Relaxed point defects in Ge3Te2Li2O13 (P-3)

Each is one defect in a periodic cell, named by the atoms that it adds and removes. Nearby atoms may have rearranged, and its site needn't be the most stable one. Unless it was free, the lattice is the bulk crystal's, which may come from another functional.

Li in place of one Te atom (Ge12Li9O52Te7, charge -4, atomic moments summing to 0.8 μB), loosely relaxed in r2SCAN:
80
Lattice="9.8531 0 0 4.9266 8.5331 0 0 0 10.9175" pbc="T T T"
Ge 9.855 8.53 0.017
Ge 9.842 0.043 0.095
Ge 7.444 4.253 0.073
Ge 12.274 4.253 0.052
O 4.169 1.383 1.045
O 6.517 2.885 1.045
O 4.068 4.21 1.015
O 6.619 5.687 1.024
O 11.542 5.712 1.038
O 13.917 7.115 1.018
O 6.591 8.457 1.026
O 9.253 1.285 1.142
O 11.465 3.068 1.096
O 8.86 4.163 1.109
O 9.038 7.186 1.054
O 11.426 8.49 1.053
Te 4.906 2.841 2.02
Te 7.399 7.091 2.024
Te 12.323 7.114 2.025
Li 2.162 1.538 2.084
Li 7.652 1.596 2.097
Li 9.882 5.387 2.113
Li 4.922 5.685 2.08
Li 9.834 2.856 2.32
O 5.678 1.531 3.239
O 3.362 2.834 3.182
O 5.652 4.199 3.193
O 8.152 5.775 3.217
O 13.116 5.775 3.192
O 5.833 7.088 3.176
O 10.793 7.097 3.24
O 8.146 8.418 3.248
O 13.06 8.427 3.233
O 0.914 1.491 3.532
O 8.199 2.738 3.536
O 10.574 4.323 3.553
Ge 9.878 0.069 3.72
Ge 9.855 8.527 3.682
Ge 7.396 4.207 3.754
Ge 12.248 4.27 3.758
O 4.941 0.005 5.423
O 4.74 8.159 5.441
O 2.93 4.264 5.456
O 7.125 4.639 5.46
Ge 4.93 0.008 7.142
Ge 2.543 4.277 7.131
Ge 7.34 4.325 7.136
Ge 4.906 8.47 7.12
O 1.708 0.089 7.594
O 6.649 0.087 7.611
O 8.938 1.417 7.608
O 3.995 1.454 7.606
O 6.616 2.748 7.602
O 1.697 2.767 7.603
O 9.075 4.357 7.598
O 11.389 5.697 7.584
O 9.069 7.007 7.603
O 4.228 4.345 7.744
O 6.452 5.76 7.747
O 4.116 6.981 7.74
Te 2.462 1.436 8.848
Te 9.844 5.686 8.838
Te 7.406 1.42 8.854
Li 9.855 2.843 8.857
Li 4.939 2.853 8.878
Li 7.379 7.122 8.877
Li 12.319 7.106 8.866
Te 4.931 5.695 8.969
O 3.382 0.055 9.758
O 8.265 0.053 9.783
O 0.85 1.343 9.776
O 5.754 1.322 9.77
O 3.212 2.875 9.775
O 8.134 2.873 9.776
O 5.858 4.312 9.846
O 10.734 4.328 9.763
O 3.261 5.58 9.832
O 8.232 5.619 9.772
O 10.589 7.157 9.762
O 5.655 7.188 9.851

Li in place of one Ge atom (Ge11Li9O52Te8, charge -3), loosely relaxed in r2SCAN:
80
Lattice="9.8531 0 0 4.9266 8.5331 0 0 0 10.9175" pbc="T T T"
Ge 7.416 4.254 0.033
Ge 12.315 4.294 0.034
Ge 9.831 8.518 0.033
Ge 0 0 0.075
O 9.093 1.42 1.033
O 13.93 7.165 1.033
O 6.537 8.481 1.034
O 4.164 1.414 1.059
O 6.548 2.899 1.06
O 11.503 2.996 1.062
O 4.068 4.221 1.061
O 8.997 4.166 1.071
O 6.697 5.606 1.061
O 11.6 5.709 1.071
O 8.962 7.193 1.072
O 11.36 8.462 1.062
Te 4.928 2.845 2.032
Li 9.854 5.688 1.996
Li 2.425 1.418 2.107
Li 7.415 1.389 2.107
Te 9.883 2.801 2.094
Li 4.944 5.726 2.107
Te 7.336 7.105 2.095
Te 12.339 7.159 2.095
O 5.7 1.53 3.236
O 10.719 1.628 3.194
O 3.407 2.831 3.242
O 5.678 4.168 3.24
O 10.586 4.275 3.231
O 8.266 5.763 3.231
O 5.907 6.967 3.196
O 10.711 7.025 3.233
O 12.933 8.467 3.197
O 8.289 2.842 3.256
O 13.102 5.756 3.252
O 8.172 8.469 3.252
Ge 7.396 4.301 3.718
Ge 12.287 4.255 3.719
Ge 9.879 8.511 3.718
Li 14.776 8.532 3.701
O 4.931 8.523 5.441
O 4.985 0.043 5.456
O 2.469 4.196 5.457
O 7.325 4.299 5.456
Ge 4.927 8.532 7.088
Ge 4.93 0.019 7.177
Ge 2.478 4.256 7.177
Ge 7.373 4.262 7.177
O 9.102 4.351 7.639
O 11.387 5.709 7.64
O 9.07 7.01 7.641
O 1.711 0.073 7.741
O 6.644 0.071 7.678
O 8.935 1.445 7.739
O 3.988 1.457 7.66
O 1.666 2.745 7.679
O 6.599 2.727 7.66
O 4.194 4.352 7.66
O 6.47 5.72 7.677
O 4.133 7.016 7.745
Te 2.444 1.419 8.9
Te 7.404 1.409 8.9
Li 4.927 2.845 8.86
Li 9.848 2.835 8.879
Te 4.933 5.709 8.901
Te 9.853 5.689 8.864
Li 7.384 7.122 8.881
Li 12.328 7.112 8.881
O 3.383 0.056 9.815
O 5.753 1.329 9.815
O 3.203 2.888 9.816
O 8.116 2.902 9.815
O 5.827 4.317 9.815
O 10.748 4.335 9.812
O 3.284 5.577 9.817
O 8.235 5.592 9.813
O 10.578 7.14 9.813
O 8.264 0.05 9.874
O 0.839 1.353 9.875
O 5.68 7.132 9.876

Li in place of one Ge atom (Ge11Li9O52Te8, charge -2, atomic moments summing to 0.8 μB), loosely relaxed in r2SCAN:
80
Lattice="9.8531 0 0 4.9266 8.5331 0 0 0 10.9175" pbc="T T T"
Ge 7.42 4.255 0.039
Ge 12.312 4.286 0.033
Ge 9.834 8.522 0.032
Ge 9.851 0.006 0.075
O 9.098 1.418 1.033
O 11.5 2.982 1.046
O 13.93 7.177 1.046
O 6.53 8.476 1.038
O 4.168 1.406 1.064
O 6.555 2.904 1.064
O 4.062 4.226 1.064
O 8.996 4.168 1.077
O 6.687 5.621 1.058
O 11.592 5.7 1.07
O 8.978 7.195 1.071
O 11.381 8.467 1.055
Te 4.928 2.848 2.024
Li 9.854 5.689 2.007
Li 2.431 1.422 2.108
Li 7.413 1.406 2.105
Te 9.896 2.803 2.095
Li 4.939 5.72 2.119
Te 7.353 7.104 2.079
Te 12.326 7.147 2.077
O 5.707 1.532 3.23
O 10.726 1.644 3.204
O 3.409 2.833 3.234
O 5.681 4.176 3.231
O 10.594 4.28 3.23
O 8.252 5.771 3.233
O 5.908 6.995 3.204
O 10.73 7.049 3.24
O 12.969 8.471 3.186
O 8.297 2.836 3.26
O 13.103 5.774 3.253
O 8.16 8.466 3.253
Li 0.017 0.02 3.678
Ge 7.401 4.291 3.717
Ge 12.293 4.261 3.717
Ge 9.868 8.523 3.716
O 4.986 0.05 5.453
O 2.485 4.2 5.455
O 7.316 4.306 5.455
O 4.886 8.458 5.481
Ge 4.934 0.009 7.173
Ge 2.473 4.256 7.173
Ge 7.371 4.27 7.173
Ge 4.92 8.514 7.216
O 9.098 4.35 7.644
O 11.387 5.708 7.646
O 9.066 7.008 7.645
O 1.72 0.068 7.689
O 6.649 0.074 7.679
O 3.99 1.448 7.66
O 8.919 1.442 7.687
O 1.668 2.734 7.674
O 6.601 2.73 7.661
O 4.188 4.349 7.671
O 6.455 5.722 7.683
O 4.121 6.994 7.732
Te 2.463 1.429 8.902
Te 7.383 1.418 8.906
Li 4.927 2.843 8.859
Li 9.851 2.84 8.869
Te 4.93 5.681 8.921
Te 9.852 5.688 8.87
Li 7.383 7.113 8.881
Li 12.316 7.109 8.888
O 3.366 0.052 9.817
O 8.277 0.056 9.843
O 0.833 1.332 9.833
O 5.744 1.333 9.823
O 3.209 2.889 9.82
O 8.127 2.891 9.813
O 5.831 4.304 9.829
O 10.748 4.332 9.811
O 3.284 5.587 9.829
O 8.231 5.59 9.817
O 10.575 7.143 9.816
O 5.666 7.142 9.852

Te in place of one O atom (Ge12Li8O51Te9, charge +2), loosely relaxed in r2SCAN:
80
Lattice="9.8531 0 0 4.9266 8.5331 0 0 0 10.9175" pbc="T T T"
Ge 12.319 4.281 0.005
O 4.184 1.37 1.073
O 6.551 2.909 1.097
O 11.448 2.911 1.12
O 4.014 4.198 1.113
O 8.954 4.198 1.081
O 6.63 5.613 1.064
O 11.54 5.642 1.098
O 9.004 7.142 1.054
O 11.386 8.447 1.115
O 13.958 7.286 1.171
O 6.338 8.431 1.178
O 9.2 1.268 1.261
Li 2.496 1.398 1.939
Te 4.919 2.815 2.039
Li 7.339 1.406 2.13
Te 9.844 2.922 2.097
Li 4.919 5.607 2.096
Li 9.828 5.667 2.076
Te 7.424 6.998 2.052
Te 12.201 7.076 2.111
Ge 4.884 8.411 2.557
O 3.362 2.765 3.249
O 13.09 5.765 3.241
O 5.872 7.035 3.216
O 8.144 8.436 3.15
O 5.707 1.501 3.264
O 8.309 2.791 3.269
O 5.646 4.15 3.279
O 10.611 4.163 3.345
O 8.199 5.72 3.261
O 10.714 7.049 3.337
O 13.063 8.369 3.266
O 10.562 1.356 3.357
Ge 4.891 0 3.774
Ge 2.502 4.241 3.779
Ge 7.355 4.226 3.782
Te 1.497 0.949 5.293
O 4.652 0.089 5.48
O 2.557 4.255 5.491
O 7.464 4.251 5.486
Ge 9.773 0.043 7.042
Ge 7.387 4.273 7.2
Ge 12.293 4.292 7.204
Ge 9.827 8.527 7.191
O 6.621 0.093 7.64
O 4.125 7.045 7.641
O 1.678 0.134 7.693
O 3.987 1.449 7.719
O 8.875 1.452 7.706
O 6.562 2.769 7.697
O 4.155 4.341 7.697
O 9.1 4.333 7.711
O 6.447 5.727 7.657
O 11.367 5.733 7.684
O 9.04 7.006 7.694
O 1.67 2.785 7.767
Li 7.394 7.107 8.826
Li 12.291 7.108 8.831
Te 2.473 1.446 8.929
Te 7.334 1.438 8.878
Li 4.907 2.858 8.885
Li 9.826 2.86 8.875
Te 4.914 5.68 8.853
Te 9.836 5.687 8.908
O 5.728 1.324 9.848
O 5.794 4.325 9.833
O 8.202 5.585 9.846
O 5.682 7.132 9.808
O 10.581 7.154 9.838
O 8.218 0.047 9.853
O 3.285 0.051 9.907
O 0.814 1.374 9.862
O 8.115 2.828 9.899
O 3.205 2.878 9.905
O 10.748 4.333 9.869
O 3.319 5.647 9.879
Ge 14.759 8.516 10.698
Ge 7.356 4.244 10.9
Ge 9.839 8.514 10.916

Te in place of one O atom (Ge12Li8O51Te9, charge +4), loosely relaxed in r2SCAN:
80
Lattice="9.8531 0 0 4.9266 8.5331 0 0 0 10.9175" pbc="T T T"
Te 9.799 5.568 0.546
O 1.756 3.005 1.037
O 6.771 5.575 1.044
O 11.691 5.68 1.02
O 6.533 8.403 1.029
O 11.411 8.46 1.048
O 9.125 1.261 1.089
O 4.201 1.459 1.084
O 6.588 2.918 1.106
O 4.191 4.242 1.061
O 13.918 7.142 1.078
O 9.009 7.331 1.053
Li 2.447 1.436 1.979
Te 9.82 2.843 2.017
Li 7.43 1.426 2.073
Te 4.946 2.86 2.107
Li 4.9 5.699 2.109
Te 7.33 7.099 2.096
Te 12.348 7.171 2.106
O 8.204 5.72 3.147
O 10.68 1.555 3.175
O 3.393 2.788 3.194
O 13.093 5.791 3.223
O 10.747 7.104 3.202
O 8.127 8.448 3.218
O 5.74 1.536 3.283
O 5.644 4.216 3.277
O 5.813 7.078 3.253
O 13.059 8.479 3.315
O 8.242 2.761 3.384
O 10.63 4.238 3.399
Ge 4.91 0.037 3.715
Ge 9.873 0.065 3.739
Ge 2.49 4.234 3.727
Ge 7.355 4.213 3.759
Li 9.821 5.751 4.345
O 0.195 0.115 5.439
O 2.741 4.082 5.42
O 7.459 4.681 5.426
O 9.861 8.152 5.401
Ge 4.879 0.023 7.082
Ge 2.516 4.157 7.097
Ge 7.256 4.231 7.073
Ge 4.922 8.525 7.131
O 3.92 1.434 7.544
O 11.369 5.628 7.493
O 8.909 1.432 7.644
O 6.573 2.667 7.561
O 9.006 4.227 7.56
O 4.207 4.349 7.599
O 4.08 7.016 7.606
O 8.995 7.016 7.617
O 1.689 0.006 7.708
O 1.614 2.757 7.732
O 11.47 8.529 7.727
O 6.489 5.685 7.766
Te 9.799 5.605 8.538
Li 4.893 2.802 8.632
Te 2.428 1.37 8.842
Te 7.39 1.383 8.822
Te 4.847 5.713 8.795
Li 9.82 2.773 8.907
Li 7.348 7.101 8.94
Li 12.261 7.08 8.921
O 3.282 2.802 9.731
O 5.612 4.247 9.73
O 8.237 0.021 9.801
O 3.419 0.055 9.792
O 5.759 1.393 9.782
O 8.052 2.903 9.823
O 3.216 5.514 9.765
O 0.84 1.31 9.859
O 10.596 4.402 9.878
O 8.293 5.51 9.889
O 5.605 7.072 9.855
O 10.418 6.88 9.961
Ge 7.029 4.162 10.755
Ge 4.932 0.212 10.895
Ge 2.736 4.091 10.893
Ge 14.743 8.496 10.916

Te in place of one O atom (Ge12Li8O51Te9, charge +6), loosely relaxed in r2SCAN:
80
Lattice="9.8531 0 0 4.9266 8.5331 0 0 0 10.9175" pbc="T T T"
O 6.652 2.914 1.024
O 11.385 2.924 1.043
O 8.928 4.308 1.02
O 6.55 5.622 1.017
O 4.25 1.361 1.07
O 11.568 5.632 1.147
O 11.419 8.433 1.105
O 8.986 7.266 1.226
O 6.345 8.442 1.237
O 3.892 4.124 1.293
O 13.998 7.275 1.264
O 9.242 1.252 1.355
Li 2.498 1.429 1.523
Te 5.054 2.805 1.929
Te 9.802 3.024 2.006
Te 7.345 6.947 2.033
Li 7.394 1.393 2.112
Li 9.813 5.737 2.084
Te 12.222 7.08 2.129
Li 4.876 5.585 2.185
Ge 14.734 8.48 2.743
O 5.753 1.554 3.248
O 8.326 2.803 3.194
O 5.64 4.117 3.249
O 3.216 0.081 3.346
O 10.549 4.236 3.284
O 8.152 5.747 3.279
O 5.907 7.106 3.325
O 13.034 8.391 3.319
O 3.162 2.677 3.418
O 13.081 5.801 3.384
O 10.731 7.051 3.39
O 10.671 1.423 3.476
Ge 5.024 0.033 3.791
Ge 7.354 4.209 3.797
Ge 12.244 4.336 3.823
Te 2.404 1.375 4.68
O 4.546 0.358 5.456
O 2.297 3.742 5.482
O 7.547 4.062 5.466
Ge 4.905 0.02 7.185
Ge 12.206 4.219 7.208
Ge 7.379 4.263 7.154
O 6.613 0.082 7.621
O 8.879 1.409 7.642
O 4.08 4.266 7.633
O 6.416 5.68 7.639
O 11.349 5.708 7.616
O 4.113 6.954 7.629
O 9.047 7.024 7.628
O 1.689 0.121 7.65
O 3.986 1.465 7.706
O 6.522 2.784 7.683
O 9.078 4.332 7.696
O 1.614 2.699 7.756
Ge 14.74 8.491 8.132
Li 7.389 7.086 8.747
Te 7.325 1.472 8.804
Li 9.808 2.875 8.84
Te 4.861 5.583 8.787
Li 12.26 7.067 8.784
Te 2.492 1.415 8.901
Li 4.894 2.818 8.894
Te 9.815 5.69 8.851
O 8.351 0.032 9.724
O 5.582 7.219 9.675
O 0.741 1.22 9.768
O 5.764 1.31 9.842
O 10.724 4.342 9.828
O 8.183 5.647 9.823
O 10.573 7.116 9.848
O 3.292 0.041 9.927
O 3.171 2.849 9.927
O 8.131 2.824 9.867
O 5.743 4.303 9.855
O 3.324 5.61 9.907
Ge 7.371 4.278 10.799
Ge 12.271 4.294 10.873
Ge 4.889 8.465 10.881
Ge 9.873 8.502 10.869

Te in place of one O atom (Ge12Li8O51Te9, charge -2), loosely relaxed in r2SCAN:
80
Lattice="9.8531 0 0 4.9266 8.5331 0 0 0 10.9175" pbc="T T T"
Ge 12.266 4.22 0.023
Ge 7.447 4.285 0.003
O 9.163 1.293 0.988
O 8.992 4.268 0.982
O 6.657 5.682 1.029
O 13.947 7.134 1.023
O 11.448 8.42 1.043
O 6.543 8.465 1.04
O 4.228 1.379 1.059
O 11.421 2.917 1.101
O 4.006 4.168 1.073
O 11.568 5.643 1.072
O 9.065 7.197 1.069
O 6.645 2.936 1.157
Li 7.425 1.327 1.858
Te 4.959 2.839 2.023
Li 4.945 5.672 1.98
Te 7.418 7.105 1.996
Te 12.35 7.074 2.021
Li 2.448 1.426 2.052
Te 9.769 2.82 2.082
Li 9.873 5.634 2.099
O 5.779 1.506 3.186
O 3.433 2.775 3.229
O 5.579 4.252 3.192
O 8.179 5.784 3.187
O 13.168 5.802 3.229
O 5.882 7.012 3.191
O 8.177 8.44 3.22
O 13.125 8.449 3.172
O 0.947 1.362 3.327
O 10.728 4.258 3.312
O 10.827 7.091 3.256
Ge 4.959 0.005 3.699
Ge 2.552 4.256 3.755
Ge 4.991 8.457 3.75
Ge 7.149 4.551 4.038
Te 8.318 2.638 5.088
O 4.918 0.08 5.426
O 2.804 4.249 5.476
O 4.805 8.232 5.468
O 6.662 5.298 5.567
Ge 7.323 4.279 6.945
Ge 4.936 0.012 7.15
Ge 2.522 4.264 7.179
Ge 4.922 8.426 7.183
O 1.725 0.059 7.617
O 6.645 0.086 7.643
O 8.941 1.389 7.628
O 1.693 2.739 7.636
O 11.399 5.696 7.617
O 9.077 7.024 7.627
O 4.004 1.449 7.664
O 9.051 4.393 7.659
O 4.143 6.92 7.723
O 6.536 2.777 7.774
O 4.21 4.283 7.762
O 6.518 5.635 7.917
Li 9.85 2.844 8.811
Te 9.837 5.675 8.846
Li 12.329 7.085 8.837
Te 2.461 1.404 8.853
Te 7.387 1.438 8.866
Li 4.925 2.819 8.938
Li 7.389 7.087 8.865
Te 4.951 5.623 8.965
O 3.364 0.038 9.804
O 8.274 0.037 9.767
O 0.836 1.309 9.773
O 8.161 2.855 9.837
O 10.759 4.306 9.783
O 5.664 7.145 9.84
O 10.604 7.13 9.788
O 5.774 1.309 9.852
O 3.174 2.832 9.854
O 3.284 5.557 9.857
O 8.257 5.652 9.859
O 5.787 4.268 9.988
Ge 4.93 8.506 10.893
Ge 9.866 8.503 10.896

Te in place of one O atom (Ge12Li8O51Te9, charge -4), loosely relaxed in r2SCAN:
80
Lattice="9.8531 0 0 4.9266 8.5331 0 0 0 10.9175" pbc="T T T"
Ge 4.941 0.004 0.007
Ge 12.268 4.274 0.042
O 9.11 1.395 1.004
O 14.025 7.234 0.972
O 11.389 8.501 1.037
O 1.653 0 1.071
O 4.177 1.393 1.069
O 6.525 2.936 1.073
O 11.482 2.879 1.096
O 8.95 4.201 1.087
O 11.505 5.556 1.099
O 6.668 5.655 1.111
O 9.024 7.195 1.119
O 4.022 4.193 1.152
Li 7.384 1.41 2.013
Te 9.84 2.791 2.021
Te 12.344 7.127 2.022
Li 2.451 1.403 2.097
Te 4.918 2.821 2.058
Li 4.908 5.701 2.053
Li 9.872 5.696 2.126
Te 7.376 7.145 2.053
O 5.715 1.497 3.226
O 8.282 2.803 3.168
O 10.55 4.153 3.21
O 5.842 7.153 3.203
O 8.198 0.193 3.276
O 10.634 1.516 3.262
O 3.388 2.673 3.281
O 5.69 4.151 3.278
O 8.146 5.801 3.301
O 8.096 8.479 3.28
O 3.372 5.442 3.541
O 10.614 7.062 3.476
Ge 7.408 4.244 3.728
Ge 4.881 0.006 3.819
Ge 2.376 4.051 3.829
Ge 9.78 0.015 4.025
O 7.6 3.957 5.424
O 4.736 0.371 5.52
O 11.798 3.743 5.492
Te 3.979 6.449 5.501
Ge 10.1 0.586 6.702
Ge 2.429 4.163 7.128
Ge 7.451 4.249 7.135
Ge 4.934 0.067 7.212
O 14.177 7.605 7.159
O 4.106 4.099 7.495
O 6.648 5.722 7.532
O 6.667 0.092 7.629
O 9.135 7.024 7.624
O 1.805 0.172 7.673
O 8.936 1.683 7.654
O 6.589 2.773 7.693
O 9.173 4.351 7.66
O 11.436 5.676 7.682
O 4.054 1.495 7.788
O 1.612 2.713 7.804
Li 7.395 7.116 8.722
Te 7.436 1.441 8.844
Te 2.493 1.427 8.944
Li 4.942 2.909 8.878
Li 9.853 2.855 8.93
Te 9.879 5.681 8.879
Te 4.928 5.773 8.896
Li 12.35 7.101 8.857
O 8.338 0.05 9.741
O 3.399 0.026 9.844
O 5.808 1.33 9.811
O 10.693 4.298 9.848
O 5.852 4.374 9.846
O 8.247 5.629 9.825
O 10.612 7.141 9.822
O 0.859 1.364 9.874
O 3.217 2.867 9.909
O 8.125 2.896 9.852
O 3.244 5.526 9.926
O 5.814 7.216 9.861
Ge 7.391 4.285 10.915
Ge 5.005 8.521 10.896

Te in place of one O atom (Ge12Li8O51Te9, charge +3, atomic moments summing to 0.7 μB), loosely relaxed in r2SCAN:
80
Lattice="9.8531 0 0 4.9266 8.5331 0 0 0 10.9175" pbc="T T T"
Ge 12.328 4.296 0
Ge 9.849 8.516 0.004
O 4.188 1.375 1.074
O 6.554 2.925 1.094
O 11.441 2.912 1.099
O 4.011 4.215 1.115
O 8.946 4.241 1.059
O 6.618 5.639 1.072
O 11.553 5.65 1.11
O 8.999 7.173 1.091
O 11.395 8.455 1.116
O 13.965 7.301 1.19
O 6.332 8.446 1.201
O 9.217 1.286 1.293
Li 2.501 1.417 1.918
Te 4.92 2.827 2.034
Li 7.339 1.421 2.127
Te 9.836 2.967 2.059
Li 4.913 5.62 2.115
Li 9.825 5.698 2.084
Te 7.413 7.011 2.074
Te 12.197 7.089 2.126
Ge 4.874 8.439 2.571
O 3.352 2.775 3.23
O 8.327 2.807 3.247
O 8.114 8.454 3.209
O 5.705 1.517 3.269
O 5.646 4.16 3.278
O 10.608 4.185 3.312
O 8.188 5.733 3.279
O 13.082 5.789 3.293
O 5.87 7.082 3.269
O 10.707 7.07 3.348
O 13.055 8.387 3.278
O 10.575 1.364 3.435
Ge 4.89 0.022 3.788
Ge 7.354 4.227 3.785
Ge 2.501 4.251 3.772
Te 1.555 0.974 5.28
O 4.594 0.086 5.49
O 2.405 3.998 5.478
O 7.496 4.192 5.484
Ge 9.789 0.018 7.1
Ge 7.398 4.264 7.194
Ge 12.277 4.273 7.189
Ge 9.841 8.521 7.194
O 1.696 0.124 7.65
O 6.636 0.088 7.639
O 6.445 5.714 7.641
O 4.121 7.023 7.611
O 3.993 1.44 7.723
O 8.892 1.446 7.676
O 1.664 2.73 7.721
O 6.571 2.76 7.698
O 4.144 4.337 7.657
O 9.106 4.324 7.715
O 11.369 5.721 7.663
O 9.048 7.003 7.694
Te 4.914 5.66 8.835
Li 7.402 7.089 8.832
Li 12.29 7.103 8.832
Te 2.487 1.434 8.935
Te 7.343 1.438 8.878
Li 4.913 2.846 8.871
Li 9.833 2.854 8.879
Te 9.839 5.683 8.903
O 8.237 0.047 9.842
O 0.817 1.344 9.844
O 5.735 1.316 9.844
O 5.788 4.315 9.827
O 8.2 5.588 9.844
O 5.682 7.125 9.778
O 10.582 7.145 9.846
O 3.285 0.04 9.914
O 8.125 2.824 9.901
O 3.201 2.889 9.884
O 10.764 4.329 9.855
O 3.323 5.65 9.863
Ge 4.918 8.49 10.7
Ge 7.347 4.259 10.894

Te in place of one O atom (Ge12Li8O51Te9, charge +5, atomic moments summing to 0.8 μB), loosely relaxed in r2SCAN:
80
Lattice="9.8531 0 0 4.9266 8.5331 0 0 0 10.9175" pbc="T T T"
Te 9.768 5.521 0.519
O 11.578 2.996 1.046
O 11.661 5.673 1.03
O 6.528 8.405 1.039
O 11.401 8.464 1.046
O 9.141 1.336 1.084
O 4.19 1.442 1.091
O 6.562 2.914 1.086
O 4.15 4.232 1.071
O 6.778 5.556 1.058
O 13.912 7.182 1.075
O 9.024 7.287 1.056
Li 2.479 1.394 2.001
Li 7.429 1.439 2.025
Te 4.941 2.848 2.098
Te 9.913 2.799 2.083
Li 4.896 5.703 2.075
Te 7.331 7.093 2.094
Te 12.345 7.184 2.106
O 10.703 1.502 3.22
O 3.394 2.782 3.205
O 8.279 2.827 3.231
O 8.228 5.738 3.151
O 13.097 5.8 3.214
O 10.757 7.1 3.212
O 8.139 8.442 3.206
O 5.75 1.538 3.276
O 5.641 4.208 3.271
O 10.639 4.205 3.338
O 5.823 7.045 3.256
O 13.064 8.501 3.296
Ge 4.92 0.04 3.724
Ge 2.52 4.245 3.717
Ge 7.35 4.254 3.721
Ge 0.013 0.004 3.764
Li 9.821 5.745 4.392
O 2.566 4.128 5.419
O 7.569 4.571 5.406
O 9.86 8.166 5.409
O 0.173 0.094 5.454
Ge 4.885 0.035 7.089
Ge 9.845 0.003 7.148
Ge 2.502 4.161 7.11
Ge 7.27 4.221 7.069
O 11.377 5.643 7.522
O 3.92 1.441 7.559
O 6.567 2.67 7.569
O 9.014 4.232 7.582
O 4.199 4.352 7.578
O 4.069 7.029 7.616
O 9.003 7.023 7.627
O 1.689 0.01 7.715
O 8.91 1.444 7.657
O 6.491 5.681 7.736
O 11.472 8.53 7.742
O 1.611 2.76 7.75
Te 9.805 5.609 8.539
Li 4.884 2.809 8.631
Te 2.43 1.372 8.847
Te 7.387 1.391 8.825
Te 4.849 5.719 8.774
Li 9.817 2.778 8.907
Li 7.346 7.101 8.926
Li 12.271 7.094 8.919
O 5.593 4.254 9.723
O 3.412 0.048 9.802
O 8.24 0.042 9.825
O 5.756 1.399 9.785
O 3.272 2.802 9.76
O 8.045 2.914 9.829
O 3.22 5.531 9.76
O 0.843 1.315 9.868
O 10.61 4.397 9.896
O 8.299 5.51 9.908
O 5.611 7.065 9.852
O 10.414 6.876 9.979
Ge 7.007 4.159 10.743
Ge 4.929 0.212 10.885
Ge 2.718 4.122 10.869
Ge 14.756 8.503 10.896

Te in place of one O atom (Ge12Li8O51Te9, charge -1, atomic moments summing to 0.8 μB), loosely relaxed in r2SCAN:
80
Lattice="9.8531 0 0 4.9266 8.5331 0 0 0 10.9175" pbc="T T T"
Ge 12.272 4.222 0.017
Ge 7.438 4.264 0.012
O 9.148 1.329 1.023
O 4.223 1.376 1.045
O 6.662 5.669 1.032
O 13.939 7.151 1.029
O 11.44 8.421 1.037
O 11.438 2.908 1.106
O 4.009 4.17 1.064
O 8.977 4.216 1.053
O 11.556 5.625 1.082
O 9.06 7.19 1.067
O 6.525 8.465 1.058
O 6.635 2.937 1.165
Li 7.402 1.325 1.856
Li 2.467 1.409 2.046
Te 4.944 2.832 2.014
Li 4.934 5.674 1.964
Te 7.419 7.1 1.992
Te 12.334 7.069 2.014
Te 9.823 2.8 2.112
Li 9.863 5.632 2.116
O 5.757 1.501 3.181
O 3.416 2.766 3.219
O 5.54 4.253 3.196
O 8.165 5.772 3.202
O 13.156 5.799 3.224
O 5.883 6.998 3.203
O 8.165 8.429 3.224
O 13.113 8.436 3.173
O 0.925 1.362 3.301
O 10.718 4.213 3.336
O 10.814 7.084 3.253
Ge 4.976 8.433 3.738
Ge 9.874 8.531 3.705
Ge 2.563 4.253 3.76
Ge 7.114 4.539 4.007
Te 8.302 2.596 4.911
O 4.928 0.089 5.43
O 2.809 4.253 5.478
O 4.818 8.284 5.464
O 6.675 5.21 5.586
Ge 7.334 4.352 7.025
Ge 4.932 0.01 7.153
Ge 2.535 4.265 7.182
Ge 4.936 8.433 7.186
O 1.734 0.063 7.629
O 6.648 0.095 7.637
O 8.949 1.393 7.623
O 1.699 2.745 7.638
O 9.061 4.391 7.626
O 11.403 5.693 7.624
O 9.077 7.017 7.636
O 4.01 1.452 7.669
O 6.6 2.787 7.663
O 4.146 6.936 7.73
O 4.225 4.305 7.762
O 6.521 5.695 7.935
Te 7.404 1.438 8.849
Li 9.858 2.843 8.809
Li 12.333 7.098 8.845
Te 2.464 1.411 8.86
Li 4.937 2.829 8.9
Te 9.854 5.677 8.85
Li 7.4 7.097 8.908
Te 4.942 5.644 8.983
O 3.367 0.045 9.812
O 8.28 0.056 9.787
O 0.838 1.318 9.79
O 5.787 1.332 9.83
O 8.154 2.868 9.818
O 10.748 4.302 9.795
O 10.608 7.136 9.79
O 3.18 2.844 9.85
O 3.274 5.569 9.863
O 8.278 5.618 9.873
O 5.663 7.153 9.863
O 5.8 4.265 9.958
Ge 4.926 8.522 10.905
Ge 9.869 8.511 10.888
